Relaxed structures: R-3m Ba2NF(10-14) on I-4 ZnIn2Se4(100)

4 cells of Ba2NF(10-14) on 2 of ZnIn2Se4(100), with [04-4-1] along [010]; the film is strained by +2.4% and +0.9% in the plane and −0.8% along its normal. The learned potential PET-MAD placed the film on the substrate, for up to three pairs of terminations. DFT then relaxed up to 6 Å on each side of the interface, with the rest of the substrate held and the rest of the film rigid, and the same atoms of each slab alone.

The interface (64 Ba, 32 F, 32 In, 32 N, 64 Se and 16 Zn atoms), relaxed in r2SCAN+rVV10:
240
Lattice="11.4088 0 0 0 11.5475 0 0 0 60.48" pbc="T T F"
Se 1.536 7.035 7.929
Se 7.24 7.035 7.929
Se 4.326 10.201 7.881
Se 10.03 10.201 7.881
In 0.022 8.534 9.245
In 5.726 8.534 9.245
Zn 2.514 6.176 9.839
Zn 8.219 6.176 9.839
In 3.219 11.057 9.929
In 8.924 11.057 9.929
Se 1.354 4.264 10.804
Se 7.059 4.264 10.804
Se 4.468 1.53 10.926
Se 10.172 1.53 10.926
Se 4.177 7.357 11.077
Se 9.881 7.357 11.077
Se 1.326 9.952 11.175
Se 7.03 9.952 11.175
In 2.836 2.9 12.445
In 8.541 2.9 12.445
In 5.69 5.774 12.449
In 11.394 5.774 12.449
Zn 0.011 0.024 12.462
Zn 5.715 0.024 12.462
Se 4.202 10.03 13.676
Se 9.907 10.03 13.676
Se 1.624 7.292 13.797
Se 7.328 7.292 13.797
Se 1.229 1.518 13.949
Se 6.933 1.518 13.949
Se 4.354 4.256 14.071
Se 10.059 4.256 14.071
In 2.852 0 15.299
In 8.557 0 15.299
Zn 2.852 5.774 15.299
Zn 8.557 5.774 15.299
In 0 8.661 15.299
In 5.704 8.661 15.299
Se 1.35 4.256 16.528
Se 7.054 4.256 16.528
Se 4.476 1.518 16.649
Se 10.18 1.518 16.649
Se 4.081 7.292 16.801
Se 9.785 7.292 16.801
Se 1.502 10.03 16.923
Se 7.207 10.03 16.923
Zn 0 0 18.151
Zn 5.704 0 18.151
In 2.852 2.887 18.151
In 8.557 2.887 18.151
In 0 5.774 18.151
In 5.704 5.774 18.151
Se 4.202 10.03 19.38
Se 9.907 10.03 19.38
Se 1.624 7.292 19.502
Se 7.328 7.292 19.502
Se 1.229 1.518 19.654
Se 6.933 1.518 19.654
Se 4.354 4.256 19.775
Se 10.059 4.256 19.775
In 2.852 0 21.004
In 8.557 0 21.004
Zn 2.852 5.774 21.004
Zn 8.557 5.774 21.004
In 0 8.661 21.004
In 5.704 8.661 21.004
Se 1.35 4.256 22.232
Se 7.054 4.256 22.232
Se 4.476 1.518 22.354
Se 10.18 1.518 22.354
Se 4.081 7.292 22.506
Se 9.785 7.292 22.506
Se 1.502 10.03 22.627
Se 7.207 10.03 22.627
Zn 0 0 23.856
Zn 5.704 0 23.856
In 2.852 2.887 23.856
In 8.557 2.887 23.856
In 0 5.774 23.856
In 5.704 5.774 23.856
Se 4.202 10.03 25.085
Se 9.907 10.03 25.085
Se 1.624 7.292 25.206
Se 7.328 7.292 25.206
Se 1.214 1.519 25.358
Se 6.933 1.505 25.372
Se 4.35 4.262 25.472
Se 10.05 4.279 25.476
Zn 2.829 5.744 26.726
In 5.614 8.557 26.707
In 11.335 8.58 26.712
In 2.805 11.491 26.658
In 8.558 11.507 26.683
Zn 8.583 5.808 26.771
Se 4.355 1.609 27.926
Se 10.132 1.629 27.933
Se 6.996 4.412 27.979
Se 1.283 4.377 28.068
Se 4.027 7.255 28.233
Se 9.864 7.239 28.319
Se 1.444 10.027 28.357
Se 7.156 10 28.35
Zn 6.041 0.447 29.063
Zn 0.242 0.386 29.215
In 2.937 3.098 29.545
In 8.567 3.086 29.473
In 6.199 6.366 29.804
In 0.847 6.526 29.774
Se 7.261 1.348 30.888
Se 1.797 0.988 31.033
Se 10.331 4.242 31.14
Se 4.39 4.335 31.228
Ba 7.081 9.473 32.168
N 1.325 1.138 32.804
Ba 10.031 7.128 32.766
Ba 1.781 9.783 32.839
Ba 4.631 0.862 32.905
Ba 10.055 1.163 32.896
Ba 7.364 4.528 32.902
F 10.033 9.851 32.91
Ba 1.56 4.005 32.96
N 10.096 4.125 33
Ba 4.486 7.21 32.964
N 4.368 9.807 33.046
F 1.656 6.788 33.178
N 7.578 7.13 33.171
F 7.135 0.088 33.6
F 3.37 2.757 34.204
Ba 1.588 1.089 35.54
F 10.25 7.065 35.536
N 10.253 1.284 35.559
Ba 10.054 4.035 35.61
N 7.352 4.12 35.599
F 1.401 4.371 35.641
Ba 4.53 9.782 35.644
N 1.575 9.972 35.584
N 4.476 6.997 35.658
Ba 7.288 7.03 35.694
Ba 10.245 10.051 35.666
F 4.685 0.927 35.775
Ba 7.444 1.388 35.777
Ba 4.644 4.322 35.787
Ba 1.745 7.2 35.773
F 7.368 9.743 35.93
Ba 10.143 1.137 38.47
F 1.663 1.335 38.488
N 7.367 1.327 38.498
Ba 4.61 1.523 38.501
Ba 7.29 4.024 38.47
N 4.515 4.214 38.498
F 10.219 4.222 38.488
Ba 1.757 4.41 38.501
Ba 4.438 6.911 38.47
N 1.663 7.101 38.498
F 7.367 7.109 38.488
Ba 10.314 7.296 38.501
Ba 1.586 9.798 38.47
F 4.515 9.996 38.488
N 10.22 9.988 38.498
Ba 7.462 10.183 38.501
Ba 7.312 1.16 41.27
N 4.537 1.349 41.298
F 10.241 1.357 41.288
Ba 1.779 1.545 41.301
Ba 4.46 4.047 41.27
N 1.685 4.236 41.298
F 7.389 4.244 41.288
Ba 10.336 4.432 41.301
Ba 1.608 6.934 41.27
F 4.537 7.131 41.288
N 10.241 7.123 41.298
Ba 7.484 7.319 41.301
Ba 10.165 9.82 41.27
F 1.684 10.018 41.288
N 7.389 10.01 41.298
Ba 4.632 10.205 41.301
Ba 4.482 1.182 44.07
N 1.707 1.371 44.098
F 7.411 1.379 44.088
Ba 10.358 1.567 44.101
Ba 1.63 4.069 44.07
F 4.558 4.266 44.088
N 10.263 4.258 44.098
Ba 7.506 4.454 44.101
Ba 10.187 6.956 44.07
N 7.411 7.145 44.098
F 1.706 7.153 44.088
Ba 4.653 7.341 44.101
Ba 7.334 9.842 44.07
N 4.559 10.032 44.098
F 10.263 10.04 44.088
Ba 1.801 10.228 44.101
Ba 1.652 1.204 46.87
F 4.58 1.401 46.888
N 10.285 1.393 46.898
Ba 7.527 1.589 46.901
Ba 10.208 4.091 46.87
F 1.728 4.288 46.888
N 7.433 4.28 46.898
Ba 4.675 4.476 46.901
Ba 7.356 6.978 46.87
N 4.581 7.167 46.898
F 10.285 7.175 46.888
Ba 1.823 7.363 46.901
Ba 4.504 9.865 46.87
N 1.729 10.054 46.898
F 7.433 10.062 46.888
Ba 10.38 10.25 46.901
Ba 10.232 1.347 49.679
Ba 4.73 1.598 49.733
Ba 7.38 4.234 49.679
Ba 1.878 4.485 49.733
Ba 4.528 7.121 49.679
Ba 10.435 7.372 49.733
Ba 1.676 10.008 49.679
Ba 7.582 10.259 49.733
F 1.756 1.486 49.802
N 7.509 1.508 49.787
N 4.657 4.395 49.787
F 10.313 4.373 49.802
N 1.805 7.281 49.787
F 7.46 7.26 49.802
F 4.608 10.147 49.802
N 10.361 10.168 49.787
N 4.554 1.439 52.273
N 1.701 4.326 52.273
N 10.258 7.213 52.273
N 7.406 10.1 52.273
Ba 7.434 1.349 52.42
Ba 4.582 4.236 52.42
Ba 1.729 7.123 52.42
Ba 10.286 10.01 52.42
F 10.383 1.481 52.458
F 7.531 4.367 52.458
F 4.678 7.254 52.458
F 1.826 10.141 52.458
Ba 1.907 1.748 52.584
Ba 10.463 4.634 52.584
Ba 7.611 7.521 52.584
Ba 4.759 10.408 52.584

The strained slab of R-3m Ba2NF(10-14) alone (64 Ba, 32 F and 32 N atoms), relaxed in r2SCAN+rVV10:
128
Lattice="11.4088 0 0 0 11.5475 0 0 0 33.6" pbc="T T F"
Ba 4.387 1.133 6.958
Ba 1.534 4.018 6.957
Ba 10.092 6.905 6.958
Ba 7.242 9.794 6.961
F 7.263 1.41 7.093
Ba 10.392 1.386 7.089
F 4.411 4.298 7.091
Ba 7.541 4.273 7.088
F 1.547 7.189 7.092
Ba 4.693 7.161 7.088
Ba 1.84 10.047 7.085
F 10.099 10.077 7.093
N 1.719 1.43 7.268
N 10.275 4.318 7.268
N 7.42 7.205 7.269
N 4.565 10.092 7.269
F 4.563 1.327 9.68
N 10.24 1.272 9.724
F 1.708 4.215 9.68
N 7.385 4.155 9.725
N 4.535 7.042 9.726
F 10.267 7.107 9.68
N 1.681 9.928 9.727
F 7.412 9.991 9.683
Ba 1.628 1.193 9.799
Ba 7.509 1.423 9.813
Ba 10.188 4.079 9.8
Ba 4.656 4.309 9.812
Ba 7.332 6.964 9.802
Ba 1.806 7.197 9.811
Ba 4.479 9.855 9.801
Ba 10.363 10.08 9.813
Ba 10.2 1.177 12.576
F 1.72 1.374 12.595
N 7.425 1.366 12.605
Ba 4.668 1.562 12.607
Ba 7.348 4.063 12.576
N 4.573 4.253 12.605
F 10.277 4.261 12.595
Ba 1.815 4.449 12.607
Ba 4.496 6.95 12.576
N 1.721 7.14 12.605
F 7.425 7.148 12.595
Ba 10.372 7.335 12.607
Ba 1.644 9.837 12.576
F 4.573 10.035 12.595
N 10.277 10.027 12.605
Ba 7.52 10.222 12.607
Ba 7.37 1.199 15.376
N 4.595 1.388 15.405
F 10.299 1.396 15.395
Ba 1.837 1.584 15.407
Ba 4.518 4.086 15.376
N 1.743 4.275 15.405
F 7.447 4.283 15.395
Ba 10.394 4.471 15.407
Ba 1.666 6.973 15.376
F 4.594 7.17 15.395
N 10.299 7.162 15.405
Ba 7.542 7.358 15.407
Ba 10.222 9.859 15.376
N 7.447 10.049 15.405
F 1.742 10.057 15.395
Ba 4.689 10.244 15.407
Ba 4.54 1.221 18.176
N 1.764 1.41 18.204
F 7.468 1.418 18.195
Ba 10.416 1.606 18.207
Ba 1.688 4.108 18.176
F 4.616 4.305 18.195
N 10.321 4.297 18.204
Ba 7.563 4.493 18.207
Ba 10.244 6.995 18.176
F 1.764 7.192 18.195
N 7.469 7.184 18.204
Ba 4.711 7.38 18.207
Ba 7.392 9.882 18.176
N 4.617 10.071 18.204
F 10.321 10.079 18.195
Ba 1.859 10.267 18.207
Ba 1.71 1.243 20.976
F 4.638 1.44 20.994
N 10.343 1.432 21.004
Ba 7.585 1.628 21.007
Ba 10.266 4.13 20.976
F 1.786 4.327 20.994
N 7.491 4.319 21.004
Ba 4.733 4.515 21.007
Ba 7.414 7.017 20.976
N 4.639 7.206 21.004
F 10.343 7.214 20.994
Ba 1.881 7.402 21.007
Ba 4.562 9.904 20.976
N 1.786 10.093 21.004
F 7.49 10.101 20.994
Ba 10.438 10.289 21.007
Ba 10.29 1.386 23.785
Ba 4.788 1.637 23.84
Ba 7.438 4.273 23.785
Ba 1.936 4.524 23.84
Ba 4.586 7.16 23.785
Ba 10.492 7.411 23.84
Ba 1.734 10.047 23.785
Ba 7.64 10.298 23.84
F 1.814 1.525 23.909
N 7.567 1.547 23.893
N 4.715 4.434 23.893
F 10.37 4.412 23.909
N 1.862 7.32 23.893
F 7.518 7.299 23.909
F 4.666 10.186 23.909
N 10.419 10.207 23.893
N 4.612 1.478 26.379
N 1.759 4.365 26.379
N 10.316 7.252 26.379
N 7.464 10.139 26.379
Ba 7.492 1.388 26.527
Ba 4.639 4.275 26.527
Ba 1.787 7.162 26.527
Ba 10.344 10.049 26.527
F 10.441 1.52 26.564
F 7.588 4.407 26.564
F 4.736 7.293 26.564
F 1.884 10.18 26.564
Ba 1.964 1.786 26.69
Ba 10.521 4.673 26.69
Ba 7.669 7.56 26.69
Ba 4.817 10.447 26.69
